Relaxed structures: amorphous Si68Y20Al12 oxynitride with 60% N

A learned potential made each cell by melting and quenching, and DFT then relaxed it at 0 K.

A cell of the glass, with its volume free (Al5N35O23Si28Y8), relaxed in r2SCAN+rVV10:
99
Lattice="10.6657 0 0 0 10.6657 0 0 0 10.6657" pbc="T T T"
Si 9.254 7.056 0.024
Si 3.975 8.299 0.028
Si 2.847 3.59 0.138
O 1.822 0.95 0.298
O 4.043 9.975 0.304
N 0.195 7.538 0.473
N 5.431 7.623 0.55
O 10.125 10.073 0.594
O 6.9 9.889 0.701
N 8.976 2.578 0.804
O 2.846 7.562 0.962
Y 5.263 5.429 1.149
N 8.209 7.545 1.302
Si 6.723 8.313 1.302
Y 5.463 1.05 1.746
Si 1.371 7.543 1.682
N 2.53 3.384 1.822
Al 1.856 1.644 1.986
Si 10.512 10.078 2.233
O 3.263 0.566 2.265
N 0.126 1.101 2.448
Si 8.628 2.78 2.383
N 1.363 9.173 2.436
N 1.096 6.292 2.81
N 7.216 2.122 3.037
Si 8.494 7.893 3
O 4.067 8.791 2.991
Si 2.794 9.862 3.013
O 6.102 4.613 3.094
N 6.729 8.376 3.1
N 9.299 9.409 3.207
N 9.769 3.579 3.335
Si 2.989 3.365 3.533
Al 10.213 5.409 3.488
N 4.505 2.371 3.701
Si 0.103 2.223 3.781
N 8.837 6.503 3.842
O 5.621 0.005 3.872
Si 6.077 3.193 3.897
Si 5.412 8.989 3.906
N 1.732 2.383 4.132
N 3.223 4.857 4.337
Si 1.925 6.028 4.256
N 2.953 10.474 4.631
Y 8.298 0.126 4.671
Si 4.343 0.891 4.659
O 10.064 1.343 4.986
O 0.571 5.296 5.048
Y 7.412 5.521 5.244
N 2.784 7.141 5.164
N 6.408 3.448 5.52
Al 3.164 8.835 5.538
O 5.008 8.828 5.49
Si 3.873 5.841 5.676
O 5.421 6.323 5.677
Y 1.21 0.818 6.184
N 4.917 1.093 6.227
N 9.093 4.382 6.625
Si 10.541 5.321 6.61
N 8.731 9.586 6.615
Si 6.196 2.251 6.668
N 7.802 1.52 6.856
O 10.394 6.879 6.932
O 2.25 9.401 6.875
O 7.707 6.961 7.11
N 2.533 2.354 7.188
O 3.503 5.473 7.198
Si 9.073 2.829 7.425
Y 5.824 7.933 7.463
Al 9.162 7.969 7.475
Si 3.936 1.562 7.599
O 0.968 4.66 7.612
Si 8.062 0.005 7.662
N 10.621 2.107 7.755
Si 1.33 3.146 8.042
N 5.273 2.58 8.124
Si 2.534 9.374 8.477
O 6.64 10.019 8.493
N 3.474 0.238 8.644
Y 7.613 5.245 8.668
O 5.643 6.223 8.69
Al 3.886 5.987 8.814
N 8.377 3.135 8.899
N 3.59 8.049 9.002
O 8.659 0.276 9.239
N 1.07 9.694 9.195
N 9.211 8.18 9.345
O 1.557 3.198 9.733
Si 5.44 2.727 9.789
Si 7.167 10.657 9.951
Y 10.49 1.44 10.094
Si 10.603 8.912 10.088
Si 3.266 0.634 10.272
N 3.639 4.955 10.303
O 8.913 5.564 10.289
N 6.581 1.501 10.378
Si 7.753 2.89 10.393
N 6.397 3.965 10.526
N 4.025 2.179 10.6

A cell of the glass, with its volume free (Al5N35O23Si28Y8), relaxed in r2SCAN+rVV10:
99
Lattice="10.6045 0 0 0 10.6045 0 0 0 10.6045" pbc="T T T"
N 6.804 2.946 0
O 4.066 2.891 0.339
Si 2.383 7.417 0.324
N 7.834 9.921 0.316
O 1.302 4.098 0.378
Al 0.05 0.924 0.732
O 9.812 2.499 0.654
Si 5.522 3.738 0.723
N 5.939 5.502 0.715
Si 4.32 8.921 0.734
N 1.876 1.264 0.767
Si 6.289 10.371 0.912
N 9.742 7.866 0.964
N 2.619 9.012 1.225
Si 3.141 2.22 1.574
N 2.011 6.382 1.607
Si 8.837 9.271 1.64
N 5.596 9.063 1.817
Y 7.994 2.599 1.89
Si 1.691 4.751 1.857
O 6.618 0.916 2.041
Si 2.431 10.557 1.965
N 9.731 0.09 2.111
N 3.748 0.904 2.417
Si 6.31 5.527 2.449
N 2.821 3.607 2.497
N 5.535 3.927 2.553
N 8.054 5.377 2.685
Al 9.258 6.964 2.666
N 8.012 8.35 2.792
O 0.419 4.558 2.881
Al 1.719 7.712 2.881
Si 6.378 8.368 3.168
O 0.619 1.957 3.266
N 5.661 6.803 3.435
N 1.5 10.163 3.435
Si 10.58 0.457 3.545
Si 4.091 3.923 3.631
N 0.123 7.42 3.642
Y 5.41 0.825 3.931
N 3.164 8.147 3.921
Si 0.291 3.369 4.026
N 9.131 3.17 4.184
Si 8.327 4.757 4.34
N 3.457 5.378 4.353
O 6.05 9.354 4.416
Si 4.23 6.918 4.458
Si 2.607 9.547 4.663
N 4.456 2.83 4.908
N 9.691 0.498 4.988
O 6.828 4.467 4.951
Si 10.463 6.968 5.239
O 3.704 0.02 5.281
N 9.313 5.697 5.263
N 6.987 1.807 5.432
Si 8.705 1.933 5.417
N 1.349 3.562 5.402
Si 2.257 5.038 5.592
Si 5.996 3.222 5.679
O 4.454 7.37 6.022
O 1.699 9.288 5.991
N 1.21 6.273 6.076
Al 10.594 9.916 6.154
N 9.96 8.223 6.325
Y 2.694 1.76 6.397
Y 5.616 9.2 6.549
N 9.203 2.667 6.924
O 3.198 5.115 6.982
O 7.454 8.654 7.143
O 0.582 0.655 7.187
Y 10.107 4.733 7.185
N 5.685 3.665 7.29
Y 2.541 7.568 7.442
Si 8.777 7.848 7.443
O 5.492 0.557 7.928
Si 10.093 1.62 7.949
Si 4.245 4.24 7.906
O 8.678 6.266 7.858
O 4.036 9.037 8.123
O 3.214 3.013 8.279
Y 6.979 2.174 8.439
N 8.787 0.758 8.625
O 2.915 0.619 8.691
Si 4.34 10.461 8.842
N 0.564 2.511 8.998
N 9.229 8.43 9.022
O 4.407 5.197 9.211
O 6.383 7.102 9.253
Al 2.325 2.035 9.517
Si 8.826 10.019 9.541
O 9.629 4.679 9.644
N 1.359 7.597 9.59
Si 5.21 6.367 10.027
Y 8.21 6.368 10.018
Si 10.563 8.334 10.118
Si 10.576 3.533 10.216
O 10.487 10.087 10.233
N 4.918 10.291 10.434
N 4.032 7.461 10.515

A cell of the glass, with its volume free (Al5N36O25Si29Y9), relaxed in r2SCAN+rVV10:
104
Lattice="10.7323 0 0 0 10.7323 0 0 0 10.7323" pbc="T T T"
N 4.471 2.531 0.058
Si 7.096 8.318 0.094
Si 0.329 10.415 0.117
O 0.501 4.735 0.174
Si 6.011 5.607 0.269
O 3.229 7.554 0.335
O 5.582 8.852 0.458
Si 3.02 3.195 0.656
N 7.032 1.327 0.808
N 10.679 8.933 0.787
Si 9.76 7.538 0.86
Si 5.901 2.69 1.035
N 6.62 4.225 1.029
N 2.923 4.947 1.098
O 1.693 10.672 1.12
Si 4.509 7.981 1.285
N 8.115 8.014 1.514
Y 9.459 2.815 1.655
Si 1.218 5.371 1.691
N 5.166 6.434 1.71
O 2.405 2.295 1.871
N 10.602 6.538 1.993
Y 1.602 8.641 2.266
Si 1.608 0.972 2.412
Si 6.841 0.929 2.547
O 3.879 8.804 2.51
N 5.475 2.017 2.62
N 0.066 1.372 2.849
Si 3.773 5.637 2.804
N 0.679 4.246 2.88
N 6.628 10.038 2.885
N 2.254 6.48 3.034
Si 7.906 8.961 2.993
N 8.781 4.559 3.257
Y 6.99 5.789 3.272
O 9.374 9.662 3.343
N 8.224 1.537 3.379
Si 10.195 5.412 3.372
O 2.283 0.11 3.638
N 3.57 4.078 3.57
Si 9.622 0.596 3.769
Si 4.882 3.039 3.854
Al 1.856 3.628 4.139
O 4.691 6.396 4.122
O 6.158 3.992 4.167
Y 5.207 8.963 4.256
N 7.514 8.011 4.409
Si 1.556 6.867 4.631
O 1.357 8.561 4.653
N 10.679 6.268 4.805
Y 7.986 3.245 5.036
O 4.449 2.224 5.228
Al 2.275 10.122 5.275
N 9.974 0.3 5.368
Y 9.749 8.652 5.533
O 3.944 9.825 5.738
O 1.425 3.197 5.788
N 7.694 5.72 5.828
Si 4.3 6.167 5.755
O 2.682 6.575 5.776
Si 7.101 7.276 5.979
O 9.737 3.919 6.144
N 5.395 7.384 6.351
N 4.581 4.739 6.518
Al 9.503 5.68 6.462
Si 4.768 3.082 6.603
Si 10.579 0.431 6.901
N 1.464 10.581 6.866
N 6.915 10.561 6.898
N 6.452 2.827 7.003
Si 0.28 3.314 6.982
O 10.292 7.176 7.177
N 7.783 8.085 7.396
Y 5.049 9.261 7.62
O 9.641 9.938 7.644
Si 6.775 1.328 7.721
N 10.508 1.875 7.809
O 3.944 2.531 7.9
Y 6.294 5.093 7.938
Si 8.008 9.722 7.928
O 8.562 5.356 8.22
N 0.359 4.426 8.256
O 3 8.909 8.314
Si 2.18 10.312 8.393
Al 8.408 7.022 8.827
Y 0.931 7.641 8.759
N 8.084 1.262 8.85
N 5.655 0.802 9.036
O 3.004 0.649 9.26
Si 4.237 1.708 9.282
Si 9.594 1.893 9.337
N 2.242 5.953 9.254
O 0.937 9.914 9.379
Si 1.469 4.506 9.474
Al 9.75 4.937 9.536
N 7.579 9.577 9.71
N 4.857 5.388 9.787
Si 7.083 0.519 10.047
O 2.182 3.131 9.978
O 9.197 3.349 10.048
N 9.789 6.825 10.018
N 6.996 6.788 10.089
Si 3.437 5.995 10.377
N 10.18 1.075 10.684

A cell of the glass, with its volume free (Al5N35O23Si28Y8), relaxed in r2SCAN+rVV10:
99
Lattice="10.6489 0 0 0 10.6489 0 0 0 10.6489" pbc="T T T"
N 9.447 0.548 0.115
N 5.324 4.797 0.08
Si 1.529 2.646 0.528
Si 4.215 3.604 0.497
Si 8.084 10.299 0.454
N 4.641 1.89 0.626
Si 7.025 4.868 0.563
Y 1.007 5.771 0.578
O 3.443 7.176 0.574
O 4.985 9.267 0.639
Y 8.914 2.561 0.799
N 0.22 3.574 1.015
O 1.056 10.097 1.022
O 9.536 6.717 1.057
O 1.991 1.926 2.045
N 7.771 4.848 2.166
N 1.525 7.81 2.217
N 7.609 10.325 2.173
Si 5.101 2.181 2.264
N 4.212 3.694 2.265
O 7.317 7.596 2.438
Y 3.841 8.254 2.428
N 6.81 2.424 2.536
Si 1.05 9.419 2.454
Al 8.641 6.454 2.599
O 1.161 5.249 2.824
O 9.246 1.749 3.024
Si 7.759 1.107 3.179
Si 7.216 8.999 3.202
O 10.241 9.48 3.2
Y 0.301 3.167 3.286
Si 2.638 1.158 3.438
N 4.406 1.153 3.444
Si 1.012 6.755 3.365
N 2.318 10.09 3.419
Si 7.208 3.904 3.494
O 4.04 6.246 3.538
Si 4.372 4.562 3.675
O 5.609 9.283 3.706
N 9.99 6.901 3.979
N 5.863 4.328 4.414
Si 5.361 0.191 4.507
Si 9.659 8.627 4.48
O 8.523 3.921 4.556
N 6.964 0.834 4.702
N 1.874 2.058 4.676
N 8.014 8.793 4.686
N 1.79 6.966 4.927
N 3.208 4.495 5.098
Si 3.32 6.246 5.089
N 0.331 4.228 5.497
Al 0.248 6.077 5.55
Si 1.921 3.395 5.742
Y 2.144 9.336 5.674
O 10.531 9.152 5.778
N 4.602 10.193 5.888
Si 9.404 3.621 5.986
O 9.373 2.012 6.137
N 4.429 6.908 6.159
Al 7.839 1.158 6.332
Y 6.349 8.484 6.256
Y 5.108 4.062 6.573
O 4.307 2.113 6.707
O 10.151 6.753 6.9
Si 4.147 0.598 7.138
O 7.751 7.244 7.285
N 8.768 4.44 7.38
N 7.6 10.289 7.432
N 2.505 0.17 7.542
N 1.923 3.232 7.504
N 2.413 8.067 7.633
Si 8.873 6.122 7.683
Si 3.689 6.99 7.703
N 7.081 2.226 7.781
Y 9.44 8.92 7.789
O 3.404 5.343 8.025
N 6.281 4.984 8.159
Al 1.691 1.624 8.258
O 5.076 0.38 8.547
Si 7.475 3.775 8.458
Si 6.827 0.692 8.553
Si 2.088 9.418 8.562
Si 2.201 4.43 8.728
N 4.866 7.365 8.953
N 0.493 9.678 9.028
O 1.027 5.417 9.127
O 9.321 6.774 9.154
Si 5.789 5.943 9.451
O 3.199 9.482 9.766
N 1.28 1.472 9.982
N 7.856 3.849 10.109
N 6.875 0.422 10.218
Si 4.159 8.237 10.258
Si 0.333 0.082 10.364
N 2.687 3.777 10.364
O 8.396 8.815 10.434
Al 5.066 0.296 10.478
N 7.04 6.468 10.535
Si 8.52 7.209 10.506

A cell of the glass, with its volume free (Al5N35O23Si28Y8), relaxed in r2SCAN+rVV10:
99
Lattice="10.7314 0 0 0 10.7314 0 0 0 10.7314" pbc="T T T"
N 10.066 4.158 0.424
Si 8.433 3.611 0.466
Al 7.119 0.621 0.79
Al 4.668 7.08 0.941
N 4.301 8.85 0.964
N 1.003 1.118 1.081
N 8.575 7.281 1.109
Si 7.027 6.348 1.231
O 7.844 2.257 1.321
N 7.485 4.743 1.295
O 5.498 0.554 1.392
Si 2.667 1.023 1.452
N 8.336 10.197 1.494
O 3.358 2.475 1.765
Si 4.736 10.037 2.111
Y 9.848 5.387 2.242
Si 8.719 8.727 2.218
N 5.833 6.787 2.366
Y 10.146 0.488 2.526
Al 7.162 3.517 2.656
N 10.341 8.9 2.713
N 3.161 10.626 2.651
N 0.933 6.326 3.147
Si 3.907 3.19 3.159
O 5.533 3.388 3.179
N 8.82 3.796 3.343
O 3.092 4.632 3.253
N 5.604 9.504 3.405
Si 6.015 7.896 3.645
N 7.824 8.053 3.63
Si 0.464 7.845 3.698
Si 1.737 5.134 4.016
Si 2.433 10.228 4.138
O 1.81 8.631 4.321
N 1.094 0.506 4.368
N 0.723 3.745 4.381
N 3.509 2.324 4.549
Si 9.794 3.278 4.552
O 9.662 1.597 4.69
Al 1.77 2.232 4.902
Si 8.488 7.145 4.851
N 10.144 7.45 5.106
N 5.324 7.665 5.245
O 3.45 10.061 5.436
Y 5.672 10.287 5.44
O 6.85 1.571 5.485
O 2.267 5.833 5.503
N 7.535 5.953 5.459
Si 10.698 0.684 5.726
O 8.922 3.602 5.944
Si 5.931 6.314 6.089
Y 4.935 2.76 6.157
N 4.797 5.024 6.329
Y 2.901 8.06 6.271
N 9.904 10.109 6.371
Si 7.861 2.38 6.483
Si 10.218 8.477 6.5
N 0.932 1.848 6.567
Si 3.192 5.253 6.766
O 8.766 7.866 7.184
O 2.593 3.785 7.261
Y 8.344 5.193 7.439
N 0.859 8.212 7.441
N 6.763 9.703 7.449
N 6.795 3.319 7.461
N 8.9 1.622 7.552
N 6.454 6.678 7.739
N 4.769 1.091 7.811
Si 1.262 2.944 7.76
Si 7.239 8.147 7.905
N 3.171 6.374 8.008
N 10.607 3.852 8.412
Si 5.757 10.616 8.52
Y 8.982 10.442 8.565
Si 9.436 2.577 8.815
Si 6.584 2.472 8.981
Si 0.941 8.835 8.996
O 1.96 2.21 9.14
Y 5.112 5.37 9.134
O 4.743 9.476 9.137
O 0.821 10.471 9.061
Al 3.827 1.72 9.298
O 9.294 6.095 9.406
O 7.837 8.403 9.443
N 6.846 0.807 9.58
O 5.105 3.039 9.608
N 8.055 3.307 9.583
Si 2.573 6.647 9.611
O 10.176 1.503 9.796
Si 10.567 4.969 9.781
O 1.085 5.948 9.816
N 2.352 8.385 9.77
O 10.289 8.509 9.893
Si 1.094 0.996 10.124
Si 9.013 7.548 10.197
Si 3.59 9.472 10.316
N 3.086 0.445 10.509
O 6.198 6.624 10.594
N 3.653 6.005 10.668

A cell of the glass, with its volume free (Al5N35O23Si28Y8), relaxed in r2SCAN+rVV10:
99
Lattice="10.6462 0 0 0 10.6462 0 0 0 10.6462" pbc="T T T"
N 9.335 6.445 0.012
Si 0.104 2.49 0.156
Si 1.764 7.408 0.186
Si 5.766 3.579 0.577
Si 2.888 3.165 0.896
Si 6.782 0.887 1.01
O 6.49 8.364 1.031
O 3.025 7.097 1.084
Si 8.031 9.119 1.138
Si 3.592 0.344 1.157
O 6.929 2.531 1.199
Si 4.287 5.838 1.435
O 0.715 7.853 1.362
N 5.225 0.606 1.542
Y 8.369 4.222 1.567
Si 9.916 7.059 1.585
N 3.102 4.602 1.727
N 7.994 0.027 1.781
O 10.47 2.316 1.76
N 2.623 1.675 1.859
N 5.771 4.703 1.921
O 3.172 9.757 2.149
N 8.821 8.142 2.279
O 4.558 6.881 2.749
Si 1.073 1.788 2.815
N 10.315 5.831 2.76
O 7.894 5.589 3.198
Y 2.697 7.949 3.162
Y 6.585 7.303 3.31
Al 3.03 4.015 3.492
N 0.508 0.379 3.574
Y 4.493 1.026 3.688
N 1.431 3.138 3.715
O 7.261 3.204 3.73
Si 5.862 4.171 3.667
Y 9.072 10.076 3.655
N 4.553 3.147 3.943
Al 0.698 4.743 3.943
O 6.877 9.351 4.025
Si 9.198 5.929 4.102
N 2.326 5.629 4.35
N 5.85 5.465 4.905
O 8.664 7.246 4.963
O 2.257 9.773 5.067
O 8.966 1.352 5.246
Al 7.439 2.228 5.172
N 10.001 4.933 5.204
Si 0.803 10.615 5.189
N 6.244 0.805 5.516
Si 6.332 9.732 5.502
N 4.737 9.182 5.662
N 10.291 9.493 5.799
Si 2.587 5.341 5.967
N 3.627 1.229 6.055
Si 3.416 10.103 6.215
N 0.851 1.33 6.338
O 2.446 3.782 6.381
Si 6.361 4.873 6.399
N 6.388 3.154 6.466
Si 5.271 1.765 6.62
Si 8.222 7.249 6.586
N 7.429 8.855 6.574
Si 9.792 1.579 6.709
Si 2.304 2.172 6.757
Si 9.467 4.648 6.806
N 7.92 5.565 6.895
N 2.771 6.569 7.011
Si 9.071 9.505 7.005
N 9.24 3.055 7.277
Y 4.682 7.65 7.389
N 2.822 9.471 7.642
N 9.046 0.368 7.784
O 5.488 5.429 7.78
Y 1.137 7.772 7.751
N 9.339 7.89 7.846
O 10.442 5.368 7.924
N 5.287 1.564 8.275
O 2.651 2.209 8.341
Y 7.398 2.491 8.575
N 6.96 7.124 9.237
Si 3.951 1.776 9.262
Si 3.281 9.569 9.267
Si 6.135 5.591 9.356
N 4.717 8.735 9.397
Si 8.608 7.591 9.49
Al 8.981 0.15 9.65
Al 10.451 5.277 9.681
O 1.27 6.261 9.823
O 1.944 8.669 9.822
N 6.808 4.186 9.973
N 3.318 0.383 10.111
O 7.372 0.865 10.067
O 10.335 1.158 10.057
N 8.728 9.098 10.226
Si 5.717 7.806 10.317
O 9.791 3.77 10.39
N 5.02 6.222 10.521
N 4.296 2.931 10.555
O 1.563 3.156 10.563
